Relaxed structures from a DFT study of a Si vacancy near the interface of SiO2 on 4H-SiC(11-20)

They can include metastable forms and reference structures, such as a clean host or a free molecule. Learned potentials proposed many of the starting structures, and made any amorphous part.

A periodic cell (C80H4O57Si105, charge -2), relaxed in r2SCAN:
246
Lattice="10.6618 0 0 0 10.0772 0 0.455 0.5969 26.1351" pbc="T T T"
C 2.846 1.994 0.602
C 8.155 2.064 0.56
C 6.468 9.514 0.604
Si 2.8 0.058 0.653
Si 8.208 0.092 0.735
C 4.592 7.045 0.698
Si 0.851 7.442 0.717
Si 6.407 7.628 0.695
C 1.071 9.443 0.709
Si 1.046 2.552 0.818
Si 6.395 2.731 0.797
C 1.013 4.394 0.825
Si 4.636 5.17 0.759
C 6.421 4.617 0.858
Si 10.113 5.424 0.946
Si 0.095 0.055 2.191
Si 5.468 0.135 2.159
Si 3.714 2.639 2.189
Si 9.042 2.699 2.163
Si 3.677 7.68 2.244
C 3.699 9.585 2.209
C 0.107 1.966 2.284
C 5.484 2.028 2.256
C 3.721 4.524 2.26
C 9.064 4.576 2.293
Si 1.94 5.149 2.288
Si 7.332 5.26 2.345
C 1.925 7.024 2.283
C 7.399 7.162 2.271
C 8.996 9.452 2.291
C 8.676 7.967 2.838
Si 2.795 0.137 3.735
C 2.795 2.035 3.744
C 8.137 2.044 3.734
C 9.799 7.166 3.694
Si 0.974 7.691 3.73
C 1.026 9.576 3.749
C 6.331 9.616 3.738
Si 8.127 0.101 3.76
Si 1.003 2.651 3.788
Si 6.374 2.669 3.782
C 1.014 4.543 3.82
C 6.374 4.567 3.826
Si 4.598 5.192 3.787
Si 9.9 5.244 3.786
C 4.599 7.083 3.777
Si 6.415 7.742 3.762
Si 8.97 7.755 5.242
Si 0.124 0.146 5.29
Si 5.45 0.154 5.275
C 0.127 2.04 5.332
C 5.458 2.05 5.32
Si 3.681 2.67 5.285
Si 9.014 2.679 5.278
C 3.684 4.557 5.324
C 9.022 4.575 5.337
Si 1.902 5.188 5.323
Si 7.244 5.201 5.345
C 1.869 7.08 5.31
C 7.223 7.085 5.335
Si 3.668 7.702 5.28
C 3.674 9.595 5.298
C 9.011 9.629 5.331
Si 8.12 0.166 6.836
C 2.788 2.046 6.839
C 8.117 2.061 6.846
Si 4.569 5.193 6.848
C 4.556 7.087 6.842
C 9.887 7.1 6.845
Si 0.996 7.71 6.837
Si 6.337 7.714 6.835
C 1.011 9.6 6.849
C 6.338 9.606 6.839
Si 2.786 10.226 6.826
Si 1.01 2.674 6.853
Si 6.341 2.675 6.85
C 1.015 4.561 6.876
C 6.343 4.56 6.88
Si 9.901 5.211 6.851
C 5.448 2.05 8.402
C 10.778 2.053 8.41
Si 3.67 2.672 8.369
Si 9.002 2.682 8.377
C 3.679 4.561 8.398
C 9.012 4.569 8.399
Si 1.903 5.196 8.393
Si 7.235 5.198 8.392
C 1.9 7.092 8.392
C 7.232 7.093 8.387
Si 3.675 7.711 8.364
Si 9.011 7.717 8.367
C 3.672 9.6 8.383
C 9 9.608 8.39
Si 5.448 10.232 8.371
Si 10.778 10.234 8.376
C 2.776 2.046 9.911
C 8.108 2.055 9.931
Si 1.001 2.678 9.943
Si 6.333 2.676 9.934
C 1.017 4.566 9.948
C 6.348 4.565 9.943
Si 4.572 5.192 9.922
Si 9.904 5.2 9.916
C 4.576 7.086 9.904
C 9.906 7.095 9.925
Si 1.016 7.718 9.918
Si 6.352 7.717 9.909
C 1 9.61 9.935
C 6.333 9.607 9.926
Si 2.779 10.23 9.91
Si 8.112 10.235 9.914
Si 3.655 2.668 11.434
C 7.267 7.094 11.449
Si 3.691 7.702 11.424
C 5.432 2.056 11.489
C 10.761 2.07 11.518
Si 8.99 2.682 11.459
C 3.684 4.551 11.469
C 9.023 4.57 11.462
Si 1.917 5.199 11.474
Si 7.245 5.197 11.463
C 1.915 7.094 11.462
Si 9.038 7.726 11.453
C 3.665 9.592 11.461
C 8.994 9.613 11.463
Si 5.431 10.24 11.453
Si 10.77 10.247 11.47
C 2.723 2.025 12.923
C 4.636 7.026 12.905
C 8.071 2.039 13.002
Si 6.317 2.678 13.039
C 6.366 4.561 13.027
Si 4.585 5.149 13.005
Si 9.937 5.223 12.969
C 9.94 7.105 13.009
Si 1.06 7.734 13.008
Si 6.372 7.729 12.953
C 0.986 9.611 13.017
C 6.293 9.62 12.994
Si 2.753 10.222 12.989
Si 8.073 10.218 12.988
Si 1.005 2.715 13.062
C 1.069 4.612 13.056
Si 3.554 2.585 14.443
Si 8.96 2.724 14.443
Si 3.845 7.67 14.398
C 9.025 4.605 14.483
Si 7.273 5.292 14.499
C 2.062 7.197 14.536
C 7.248 7.152 14.508
Si 9.007 7.696 14.528
C 3.709 9.512 14.483
C 8.975 9.551 14.476
Si 10.686 10.207 14.516
C 5.342 2.03 14.571
C 10.704 2.028 14.593
C 3.713 4.488 14.6
Si 1.979 5.317 14.601
Si 5.436 10.211 14.58
H 8.484 9.926 15.381
H 2.861 2.074 15.642
O 4.743 7.253 15.74
O 0.948 5.051 15.834
O 3.047 9.47 15.813
O 6.183 9.458 15.843
O 5.461 2.682 15.888
O 6.426 4.997 15.867
Si 10.002 5.311 15.914
O 9.688 6.921 15.86
O 0.549 9.455 15.873
O 8.432 2.339 15.969
O 0.319 2.426 16.005
Si 4.978 4.274 15.997
Si 6.279 7.81 15.976
Si 1.774 8.394 15.963
Si 9.663 2.809 16.946
O 9.583 4.43 17.222
O 4.359 4.605 17.438
O 6.914 7.477 17.436
O 1.665 7.589 17.351
O 9.655 2.083 18.351
Si 1.725 7.83 18.948
Si 7.163 8.146 18.909
O 8.588 8.938 18.886
Si 4.557 4.311 19.009
O 5.849 9.068 19.149
O 3.298 8.094 19.213
O 4.011 2.848 19.334
O 0.617 8.971 19.279
O 6.121 4.373 19.383
O 3.739 10.472 19.656
Si 9.306 2.146 19.928
O 3.728 5.374 19.867
O 1.394 6.536 19.87
Si 4.41 9.05 19.883
Si 9.814 9.246 19.93
O 7.245 7.124 20.146
O 7.76 2.501 20.172
Si 3.321 1.776 20.3
O 1.728 2.01 20.291
O 9.676 0.684 20.451
O 10.181 3.234 20.727
Si 6.881 3.752 20.681
Si 2.47 5.744 20.809
Si 0.994 3.008 21.338
O 7.775 4.912 21.337
O 9.676 8.383 21.261
O 1.753 4.432 21.391
O 4.599 8.663 21.433
Si 7.233 6.408 21.609
O 3.753 1.812 21.847
O 5.804 3.312 21.774
O 3.054 6.623 22.032
O 5.703 6.396 22.148
Si 4.442 7.381 22.423
Si 5.048 2.237 22.708
O 8.175 7.065 22.737
O 0.995 2.342 22.81
Si 9.055 8.431 22.759
O 5.991 0.976 22.963
O 8.043 9.643 23.069
O 10.311 8.497 23.749
Si 7.273 0.704 23.928
O 8.155 2.079 23.933
O 4.447 7.865 23.942
O 4.6 2.886 24.089
O 10.107 3.865 24.115
Si 0.901 3.169 24.211
O 2.304 3.99 24.337
O 7.765 4.634 24.536
Si 8.733 3.312 24.823
Si 3.681 3.623 25.188
Si 10.596 9.1 25.255
O 7.436 7.451 25.448
Si 3.949 8.27 25.435
O 1.175 10.196 25.395
O 6.55 10.486 25.365
O 3.92 9.909 25.524
O 9.279 10.082 25.514
O 4.384 5.041 25.581
Si 7.905 5.879 25.6
O 0.749 2.485 25.657
H 6.09 2.935 25.745
O 2.467 7.63 25.664
O 9.514 5.993 25.809
H 1.988 5.407 26.095

A periodic cell (C80H4O57Si105, charge -2), relaxed in r2SCAN:
246
Lattice="10.6618 0 0 0 10.0772 0 0.455 0.5969 26.1351" pbc="T T T"
C 8.104 2.153 0.483
Si 2.819 0.181 0.612
C 2.834 2.11 0.582
C 10.159 7.226 0.619
C 6.439 9.546 0.602
Si 8.139 0.237 0.683
Si 4.598 5.226 0.729
C 4.59 7.113 0.655
Si 6.407 7.65 0.7
C 1.115 9.538 0.726
Si 1.024 2.676 0.788
Si 6.343 2.749 0.763
C 0.929 4.562 0.801
C 6.347 4.609 0.824
Si 9.914 5.449 0.847
Si 1.203 7.67 0.839
Si 9.027 2.728 2.128
Si 0.117 0.138 2.192
Si 5.465 0.159 2.151
Si 3.715 2.688 2.183
C 3.701 4.57 2.243
Si 3.738 7.722 2.249
C 3.688 9.631 2.187
C 9.013 9.821 2.164
C 5.476 2.049 2.253
C 0.139 2.059 2.26
C 9.025 4.622 2.294
Si 1.921 5.179 2.288
Si 7.261 5.258 2.332
C 7.121 7.071 2.263
C 2.009 7.045 2.35
Si 2.8 0.162 3.733
Si 8.141 0.161 3.699
C 2.808 2.055 3.738
C 8.134 2.084 3.726
C 6.355 9.622 3.725
Si 1.025 2.676 3.781
Si 6.364 2.684 3.782
C 1.037 4.544 3.818
C 6.349 4.563 3.83
Si 4.59 5.214 3.785
Si 9.922 5.211 3.819
C 4.601 7.112 3.803
Si 1.021 7.7 3.789
Si 6.39 7.734 3.76
C 1.029 9.598 3.751
C 10.015 7.008 3.932
Si 0.131 0.152 5.279
Si 5.469 0.165 5.269
C 0.133 2.048 5.322
C 5.466 2.056 5.322
Si 3.691 2.683 5.284
Si 9.015 2.681 5.28
C 3.691 4.571 5.324
C 9.014 4.553 5.348
Si 1.914 5.208 5.326
Si 7.25 5.202 5.331
C 7.253 7.096 5.325
Si 3.697 7.724 5.312
Si 9.031 7.711 5.271
C 3.691 9.615 5.294
C 9.016 9.609 5.279
C 1.94 7.101 5.354
Si 2.797 0.163 6.822
Si 8.133 0.157 6.813
C 2.796 2.059 6.836
C 8.129 2.05 6.843
Si 1.017 2.683 6.847
Si 6.355 2.68 6.847
Si 4.583 5.203 6.848
Si 9.908 5.21 6.849
Si 6.367 7.719 6.838
C 1.02 9.61 6.846
C 6.353 9.609 6.832
C 1.023 4.571 6.874
C 6.356 4.569 6.877
C 4.592 7.097 6.856
C 9.906 7.103 6.877
Si 1.022 7.718 6.85
C 5.46 2.057 8.399
C 10.79 2.06 8.407
Si 3.682 2.681 8.367
Si 9.014 2.683 8.374
C 3.691 4.569 8.397
C 9.023 4.571 8.401
Si 1.914 5.203 8.394
Si 7.249 5.204 8.392
C 1.919 7.099 8.404
C 7.252 7.099 8.395
Si 3.696 7.719 8.37
Si 9.026 7.724 8.386
C 3.685 9.609 8.379
C 9.014 9.613 8.381
Si 5.464 10.239 8.365
Si 10.791 10.242 8.375
C 2.789 2.054 9.909
C 8.121 2.061 9.93
Si 1.014 2.685 9.941
Si 6.345 2.682 9.932
C 1.03 4.572 9.949
C 6.361 4.571 9.943
Si 4.585 5.199 9.922
Si 9.916 5.204 9.918
C 4.591 7.094 9.91
C 9.924 7.1 9.936
Si 1.033 7.724 9.925
Si 6.367 7.723 9.911
C 1.013 9.617 9.934
C 6.346 9.613 9.922
Si 2.792 10.237 9.909
Si 8.125 10.242 9.908
Si 3.668 2.676 11.433
Si 3.705 7.709 11.429
C 5.445 2.063 11.489
C 10.773 2.077 11.518
Si 9.003 2.688 11.459
C 3.697 4.558 11.469
C 9.035 4.575 11.464
Si 1.93 5.206 11.475
Si 7.258 5.204 11.463
C 1.93 7.101 11.468
C 7.281 7.101 11.452
Si 9.052 7.731 11.459
C 3.679 9.6 11.461
C 9.007 9.619 11.459
Si 5.444 10.247 11.452
Si 10.784 10.254 11.469
C 2.736 2.032 12.923
C 4.65 7.033 12.91
C 8.084 2.045 13.003
Si 6.33 2.685 13.04
C 6.379 4.568 13.028
Si 4.598 5.156 13.006
Si 9.95 5.228 12.972
C 9.955 7.111 13.014
Si 1.075 7.74 13.012
Si 6.385 7.736 12.954
C 1 9.617 13.016
C 6.306 9.627 12.994
Si 2.767 10.229 12.99
Si 8.085 10.225 12.986
Si 1.018 2.722 13.062
C 1.082 4.619 13.057
Si 3.567 2.593 14.444
Si 8.973 2.73 14.446
Si 3.86 7.678 14.405
C 9.037 4.61 14.486
Si 7.286 5.299 14.5
C 2.076 7.205 14.541
C 7.263 7.159 14.507
Si 9.022 7.701 14.531
C 3.722 9.519 14.486
C 8.989 9.557 14.473
Si 10.699 10.215 14.514
C 5.355 2.038 14.573
C 10.718 2.035 14.592
C 3.725 4.496 14.599
Si 1.991 5.324 14.603
Si 5.45 10.22 14.581
H 8.498 9.935 15.377
H 2.873 2.082 15.642
O 4.762 7.264 15.747
O 0.961 5.056 15.836
O 3.06 9.477 15.816
O 6.2 9.467 15.842
O 5.471 2.693 15.89
O 6.438 5.005 15.868
Si 10.014 5.315 15.919
O 9.7 6.925 15.863
O 0.561 9.466 15.871
O 8.449 2.341 15.973
O 0.336 2.43 16.004
Si 4.989 4.285 15.997
Si 6.301 7.819 15.977
Si 1.783 8.404 15.966
Si 9.681 2.808 16.951
O 9.599 4.429 17.226
O 4.364 4.63 17.433
O 6.96 7.49 17.427
O 1.655 7.604 17.354
O 9.68 2.075 18.353
Si 7.187 8.137 18.914
Si 4.567 4.322 19.001
Si 1.739 7.828 18.952
O 8.623 8.905 18.958
O 5.877 9.071 19.123
O 3.314 8.105 19.189
O 3.966 2.88 19.316
O 0.636 8.955 19.334
O 6.137 4.331 19.352
O 3.779 10.491 19.606
Si 4.432 9.062 19.845
Si 9.332 2.139 19.931
O 3.787 5.405 19.884
O 1.427 6.517 19.856
Si 9.843 9.232 20.005
O 7.225 7.095 20.134
O 7.782 2.48 20.166
Si 3.32 1.774 20.271
O 1.722 1.98 20.272
O 9.7 0.684 20.474
O 10.202 3.237 20.724
Si 6.886 3.722 20.662
Si 2.503 5.744 20.807
Si 1.019 2.998 21.323
O 7.762 4.892 21.323
O 1.802 4.412 21.363
O 9.739 8.409 21.37
O 4.616 8.672 21.394
Si 7.205 6.38 21.596
O 5.797 3.281 21.74
O 3.741 1.798 21.82
O 3.049 6.649 22.034
O 5.676 6.38 22.133
Si 4.448 7.406 22.397
Si 5.023 2.238 22.694
O 8.13 7.048 22.724
O 1.036 2.342 22.799
Si 9.012 8.403 22.824
O 5.936 0.965 22.985
O 8.003 9.634 23.064
Si 7.24 0.702 23.932
O 8.083 2.095 23.898
O 4.497 7.955 23.897
O 10.156 8.359 23.946
O 4.542 2.953 24.036
O 10.052 3.815 24.018
Si 0.867 3.186 24.181
O 2.243 4.063 24.331
O 7.61 4.627 24.418
Si 8.654 3.362 24.751
Si 3.648 3.709 25.143
Si 4.037 8.401 25.384
Si 10.309 9.014 25.44
O 6.492 10.486 25.361
O 4.334 5.134 25.535
Si 7.793 5.823 25.54
O 7.484 7.443 25.474
O 0.965 10.03 25.522
O 3.925 10.042 25.466
O 9.14 10.169 25.454
O 0.765 2.508 25.641
H 6.009 2.906 25.744
O 9.39 5.634 25.733
O 2.562 7.783 25.662
H 1.896 5.567 26.062

A periodic cell (C80H4O57Si105), relaxed in r2SCAN:
246
Lattice="10.6618 0 0 0 10.0772 0 0.455 0.5969 26.1351" pbc="T T T"
C 8.089 2.178 0.521
Si 2.754 0.166 0.632
C 2.787 2.093 0.593
Si 6.315 7.687 0.633
C 6.361 9.578 0.578
Si 8.064 0.266 0.696
Si 4.568 5.211 0.725
C 4.503 7.095 0.656
Si 0.973 2.647 0.778
Si 6.326 2.795 0.777
C 0.884 4.567 0.8
C 6.352 4.674 0.84
C 1.036 9.537 0.788
Si 9.873 5.455 0.869
C 9.847 7.361 0.949
Si 1.062 7.708 0.988
C 8.816 8 1.982
Si 5.419 0.175 2.144
Si 9.013 2.768 2.149
Si 0.045 0.127 2.239
C 5.451 2.064 2.246
Si 3.68 2.669 2.184
C 3.686 4.555 2.239
C 7.411 7.264 2.157
C 8.928 9.531 2.168
C 3.646 9.617 2.191
C 0.081 2.029 2.272
C 9.046 4.678 2.328
Si 1.912 5.151 2.289
Si 7.3 5.33 2.317
Si 3.688 7.718 2.256
C 1.93 7.021 2.415
Si 2.768 0.122 3.743
Si 8.116 0.177 3.72
C 2.79 2.016 3.738
C 8.134 2.082 3.702
C 4.641 7.103 3.746
Si 6.422 7.766 3.711
C 6.338 9.638 3.71
Si 1.017 2.635 3.793
Si 6.356 2.7 3.765
C 1.084 4.492 3.828
C 6.373 4.604 3.797
Si 4.595 5.203 3.772
Si 10.028 5.204 3.849
C 0.964 9.535 3.772
Si 0.939 7.605 3.885
Si 0.127 0.157 5.309
Si 5.461 0.173 5.269
C 0.135 2.041 5.329
C 5.473 2.066 5.303
Si 3.691 2.668 5.282
Si 9.029 2.685 5.277
C 3.717 4.56 5.312
C 9.048 4.582 5.334
Si 1.948 5.17 5.348
Si 7.273 5.212 5.317
C 7.304 7.111 5.252
Si 3.719 7.716 5.289
Si 9.053 7.776 5.282
C 3.683 9.601 5.285
C 9.007 9.639 5.279
C 1.938 7.066 5.364
Si 2.805 0.159 6.831
Si 8.128 0.173 6.827
C 2.807 2.053 6.83
C 8.137 2.067 6.83
Si 6.363 2.689 6.843
Si 4.606 5.198 6.845
C 4.615 7.094 6.821
C 9.94 7.103 6.82
Si 6.392 7.731 6.814
C 1.027 9.606 6.848
C 6.356 9.616 6.814
Si 1.029 2.673 6.862
C 1.042 4.56 6.874
C 6.382 4.579 6.853
Si 9.933 5.205 6.859
Si 1.054 7.718 6.874
C 5.474 2.061 8.384
C 10.801 2.059 8.406
Si 3.696 2.68 8.369
Si 9.027 2.689 8.379
C 3.711 4.57 8.383
C 9.042 4.578 8.39
Si 1.936 5.199 8.403
Si 7.267 5.207 8.387
C 1.942 7.096 8.401
C 7.269 7.103 8.36
Si 3.719 7.719 8.365
Si 9.039 7.733 8.365
C 3.697 9.607 8.369
C 9.023 9.618 8.365
Si 5.472 10.243 8.367
Si 10.802 10.244 8.388
C 2.803 2.055 9.9
C 8.134 2.064 9.918
Si 6.359 2.685 9.931
C 1.046 4.574 9.943
C 6.378 4.575 9.927
Si 4.602 5.2 9.922
Si 9.934 5.207 9.92
C 4.609 7.094 9.893
C 9.938 7.104 9.904
Si 1.05 7.727 9.93
Si 6.383 7.727 9.903
C 1.026 9.618 9.929
C 6.359 9.616 9.909
Si 2.805 10.238 9.912
Si 8.136 10.247 9.909
Si 1.028 2.686 9.95
Si 3.682 2.678 11.433
C 7.294 7.104 11.435
Si 3.72 7.711 11.425
Si 9.065 7.735 11.45
C 9.02 9.621 11.447
C 5.459 2.065 11.477
C 10.787 2.079 11.513
Si 9.017 2.69 11.459
C 3.712 4.56 11.459
C 9.05 4.579 11.453
Si 1.945 5.207 11.479
Si 7.272 5.206 11.461
C 1.943 7.102 11.461
C 3.691 9.601 11.452
Si 5.456 10.25 11.451
Si 10.796 10.256 11.473
C 2.749 2.034 12.915
C 4.662 7.035 12.899
C 8.098 2.047 12.99
Si 6.344 2.688 13.036
C 6.392 4.571 13.018
Si 4.611 5.158 13.005
Si 9.963 5.231 12.97
C 9.966 7.114 12.998
Si 1.086 7.743 13.013
Si 6.397 7.738 12.952
C 1.011 9.62 13.011
C 6.318 9.629 12.985
Si 2.778 10.231 12.989
Si 8.097 10.227 12.983
Si 1.031 2.725 13.068
C 1.094 4.621 13.052
Si 3.58 2.593 14.441
Si 8.983 2.732 14.441
Si 3.869 7.679 14.4
C 9.048 4.612 14.478
Si 7.297 5.3 14.499
C 2.085 7.206 14.537
C 7.273 7.161 14.504
Si 9.032 7.702 14.526
C 3.733 9.521 14.481
C 8.999 9.557 14.464
Si 10.708 10.219 14.514
C 5.368 2.038 14.566
C 10.727 2.037 14.596
C 3.737 4.497 14.59
Si 2.003 5.325 14.604
Si 5.461 10.22 14.58
H 8.505 9.934 15.368
H 2.878 2.08 15.633
O 4.768 7.261 15.737
O 0.971 5.05 15.831
O 3.071 9.479 15.808
O 6.211 9.465 15.838
O 5.48 2.692 15.881
O 6.445 5.006 15.863
Si 10.026 5.312 15.917
O 9.715 6.923 15.85
O 0.57 9.469 15.867
O 8.442 2.343 15.957
O 0.329 2.423 16.011
Si 4.997 4.284 15.994
Si 6.304 7.818 15.981
Si 1.793 8.41 15.965
Si 9.666 2.804 16.95
O 9.6 4.426 17.221
O 4.356 4.612 17.426
O 6.934 7.489 17.445
O 1.658 7.616 17.354
O 9.622 2.07 18.354
Si 7.139 8.114 18.942
Si 4.538 4.283 18.991
Si 1.707 7.795 18.956
O 8.586 8.855 19.02
O 3.28 8.045 19.247
O 5.832 9.05 19.164
O 3.952 2.829 19.296
O 6.106 4.312 19.359
O 0.604 8.914 19.366
O 3.708 10.444 19.633
O 1.372 6.458 19.816
Si 9.279 2.116 19.93
O 3.742 5.342 19.889
Si 4.385 9.028 19.882
Si 9.818 9.207 20.037
O 7.732 2.452 20.203
O 7.146 7.071 20.169
Si 3.27 1.75 20.255
O 1.674 1.971 20.258
O 9.663 0.665 20.48
O 10.143 3.216 20.734
Si 6.842 3.707 20.671
Si 2.445 5.701 20.778
Si 0.965 2.977 21.309
O 1.743 4.388 21.382
O 7.7 4.875 21.366
O 9.739 8.418 21.439
O 4.565 8.656 21.445
Si 7.133 6.361 21.624
O 3.677 1.794 21.816
O 5.74 3.287 21.753
O 2.974 6.614 22.009
O 5.62 6.376 22.215
Si 4.354 7.371 22.409
Si 4.965 2.226 22.671
O 8.079 7.03 22.749
O 0.978 2.323 22.8
O 5.899 0.956 22.946
Si 8.968 8.373 22.854
O 7.985 9.621 23.13
Si 7.178 0.712 23.907
O 8.048 2.09 23.921
O 4.273 7.873 23.938
O 10.075 8.276 24.042
O 4.511 2.892 24.058
O 10.032 3.833 24.065
Si 0.839 3.167 24.171
O 2.212 4.044 24.35
O 7.597 4.633 24.446
Si 8.629 3.358 24.748
Si 3.621 3.676 25.137
O 7.407 7.477 25.433
Si 3.847 8.341 25.412
O 6.417 10.541 25.351
O 4.319 5.098 25.544
Si 7.769 5.864 25.515
Si 10.217 9.023 25.466
O 3.792 9.984 25.488
O 9.096 10.194 25.492
O 0.735 2.467 25.633
O 0.911 9.958 25.574
H 6.011 2.981 25.738
O 9.378 5.744 25.723
O 2.348 7.755 25.789
H 1.867 5.538 26.056

A periodic cell (C80H4O57Si105), relaxed in r2SCAN:
246
Lattice="10.6618 0 0 0 10.0772 0 0.455 0.5969 26.1351" pbc="T T T"
Si 2.831 0.15 0.628
C 8.148 2.039 0.562
C 2.812 2.086 0.599
Si 1.079 7.621 0.644
C 6.47 9.508 0.616
Si 4.613 5.189 0.749
C 4.608 7.075 0.704
Si 6.416 7.627 0.706
C 1.105 9.519 0.669
Si 8.207 0.051 0.751
Si 0.994 2.638 0.796
Si 6.375 2.711 0.787
C 0.901 4.555 0.822
C 6.389 4.604 0.858
Si 9.911 5.482 1.007
Si 0.116 0.065 2.194
Si 5.465 0.135 2.159
Si 3.693 2.664 2.192
Si 9.023 2.676 2.157
C 3.684 4.549 2.25
Si 3.67 7.707 2.224
C 3.684 9.609 2.198
C 0.098 1.984 2.268
C 5.461 2.026 2.254
C 9.009 4.556 2.329
Si 1.904 5.172 2.286
C 1.878 7.046 2.254
C 7.44 7.135 2.291
C 9.037 9.345 2.279
Si 7.276 5.217 2.367
C 8.929 7.69 2.474
Si 2.795 0.149 3.744
C 2.782 2.045 3.742
C 8.131 2.015 3.718
C 9.772 7.147 3.712
C 1.026 9.582 3.747
C 6.347 9.586 3.731
Si 8.134 0.101 3.762
Si 6.349 2.647 3.787
Si 0.993 2.65 3.794
C 6.339 4.548 3.839
C 0.994 4.551 3.815
Si 4.564 5.178 3.793
Si 9.873 5.203 3.834
C 4.576 7.077 3.755
Si 0.959 7.704 3.752
Si 6.367 7.71 3.777
Si 0.121 0.138 5.3
Si 5.45 0.143 5.29
C 0.117 2.031 5.329
C 5.45 2.036 5.319
Si 3.67 2.663 5.297
Si 9.003 2.653 5.296
C 3.668 4.553 5.325
Si 1.89 5.178 5.335
C 1.867 7.074 5.297
C 7.216 7.08 5.331
Si 3.663 7.702 5.293
Si 8.983 7.716 5.328
C 3.672 9.591 5.292
C 8.999 9.598 5.324
C 8.997 4.549 5.352
Si 7.221 5.183 5.361
C 2.781 2.038 6.839
C 8.109 2.043 6.846
C 4.547 7.079 6.838
Si 1.004 7.701 6.85
C 1.005 9.59 6.845
C 6.332 9.593 6.84
Si 2.783 10.22 6.838
Si 1.003 2.661 6.867
Si 6.331 2.663 6.863
C 1.006 4.55 6.876
C 6.33 4.551 6.884
Si 4.555 5.183 6.863
Si 9.892 5.18 6.875
C 9.891 7.075 6.851
Si 6.325 7.705 6.854
Si 8.109 10.228 6.853
C 5.442 2.04 8.402
C 10.772 2.041 8.41
Si 3.664 2.662 8.383
Si 8.996 2.667 8.393
C 3.671 4.551 8.4
C 9.002 4.554 8.405
Si 1.896 5.183 8.409
Si 7.226 5.185 8.41
C 1.895 7.08 8.39
C 7.226 7.08 8.388
Si 3.67 7.702 8.378
Si 9.003 7.705 8.39
C 3.666 9.59 8.382
C 8.997 9.594 8.389
Si 5.442 10.223 8.385
Si 10.774 10.224 8.391
C 2.771 2.036 9.913
C 8.103 2.043 9.933
Si 6.327 2.664 9.948
C 6.341 4.553 9.947
Si 4.565 5.181 9.936
Si 9.899 5.187 9.933
C 4.57 7.076 9.905
C 9.902 7.082 9.925
Si 1.012 7.707 9.931
Si 6.346 7.706 9.923
C 0.995 9.599 9.935
C 6.328 9.595 9.926
Si 2.774 10.22 9.924
Si 8.106 10.224 9.927
Si 0.997 2.667 9.957
C 1.012 4.555 9.951
Si 3.651 2.659 11.447
Si 3.686 7.692 11.436
C 5.428 2.045 11.493
C 10.757 2.059 11.521
Si 8.986 2.67 11.472
C 3.679 4.541 11.473
C 9.018 4.558 11.467
Si 1.913 5.189 11.487
Si 7.239 5.186 11.476
C 1.911 7.083 11.463
C 7.261 7.084 11.451
Si 9.033 7.714 11.466
C 3.661 9.582 11.464
C 8.99 9.601 11.464
Si 5.426 10.231 11.466
Si 10.766 10.236 11.482
C 2.721 2.015 12.928
C 4.632 7.016 12.91
C 8.068 2.028 13.005
C 6.362 4.551 13.032
Si 4.581 5.139 13.018
Si 9.934 5.212 12.981
C 9.937 7.094 13.011
Si 1.057 7.724 13.019
Si 6.367 7.719 12.963
C 0.982 9.6 13.02
C 6.289 9.61 12.999
Si 2.749 10.212 13.001
Si 8.068 10.208 12.998
Si 1.003 2.705 13.073
Si 6.314 2.669 13.051
C 1.065 4.602 13.061
Si 3.843 7.661 14.411
Si 3.551 2.575 14.456
Si 8.957 2.713 14.453
C 9.022 4.593 14.489
Si 7.272 5.282 14.508
C 7.247 7.142 14.509
C 2.059 7.187 14.542
Si 9.005 7.685 14.536
C 3.706 9.502 14.492
C 8.972 9.54 14.479
Si 10.682 10.197 14.525
C 5.339 2.021 14.581
C 10.702 2.017 14.598
C 3.709 4.479 14.608
Si 1.977 5.307 14.613
Si 5.433 10.203 14.593
H 8.481 9.915 15.385
H 2.851 2.06 15.648
O 4.747 7.243 15.747
O 0.944 5.038 15.841
O 6.185 9.448 15.848
O 3.045 9.458 15.819
O 5.453 2.674 15.897
O 6.425 4.987 15.873
Si 9.999 5.299 15.926
O 9.688 6.91 15.862
O 0.545 9.444 15.878
O 8.429 2.324 15.975
O 0.317 2.416 16.006
Si 4.976 4.269 16.008
Si 6.285 7.8 15.982
Si 1.769 8.385 15.973
Si 9.661 2.794 16.952
O 9.579 4.414 17.23
O 4.362 4.614 17.449
O 6.944 7.471 17.433
O 1.657 7.581 17.361
O 9.66 2.062 18.355
Si 7.199 8.144 18.9
O 8.629 8.927 18.906
Si 4.571 4.332 19.018
Si 1.75 7.84 18.953
O 5.891 9.075 19.133
O 3.328 8.109 19.188
O 0.654 8.986 19.306
O 4.003 2.884 19.364
O 6.139 4.367 19.388
O 3.782 10.492 19.633
Si 4.444 9.063 19.845
Si 9.321 2.141 19.93
O 3.776 5.411 19.895
O 1.43 6.56 19.901
Si 9.849 9.254 19.946
O 7.276 7.124 20.146
O 7.773 2.483 20.192
Si 3.334 1.776 20.294
O 1.738 1.998 20.302
O 9.694 0.687 20.479
O 10.196 3.245 20.717
Si 6.896 3.74 20.678
Si 2.507 5.764 20.827
Si 1.011 3.026 21.316
O 7.795 4.896 21.343
O 9.723 8.396 21.296
O 1.788 4.44 21.395
O 4.634 8.673 21.401
Si 7.253 6.392 21.591
O 3.761 1.792 21.849
O 5.825 3.31 21.791
O 5.729 6.391 22.146
O 3.087 6.639 22.069
Si 4.489 7.402 22.392
Si 5.047 2.241 22.699
O 8.188 7.038 22.745
O 0.995 2.38 22.81
Si 9.071 8.392 22.766
O 5.994 0.982 22.988
O 8.086 9.618 23.125
O 10.312 8.378 23.809
Si 7.279 0.69 23.919
O 4.569 7.947 23.906
O 8.202 2.036 23.955
O 4.571 2.898 24.082
O 10.091 3.905 24.136
Si 0.891 3.213 24.188
O 2.273 4.064 24.359
O 7.734 4.605 24.545
Si 8.732 3.301 24.814
Si 3.668 3.677 25.155
Si 10.64 9.06 25.234
Si 4.085 8.363 25.381
O 1.168 10.205 25.352
O 6.581 10.474 25.376
O 7.399 7.448 25.455
O 3.978 10 25.517
O 0.747 2.515 25.642
O 4.37 5.093 25.561
Si 7.838 5.868 25.578
O 2.601 7.724 25.607
O 9.312 9.932 25.611
H 6.07 2.914 25.736
O 9.45 6.025 25.808
H 1.852 5.537 26.063
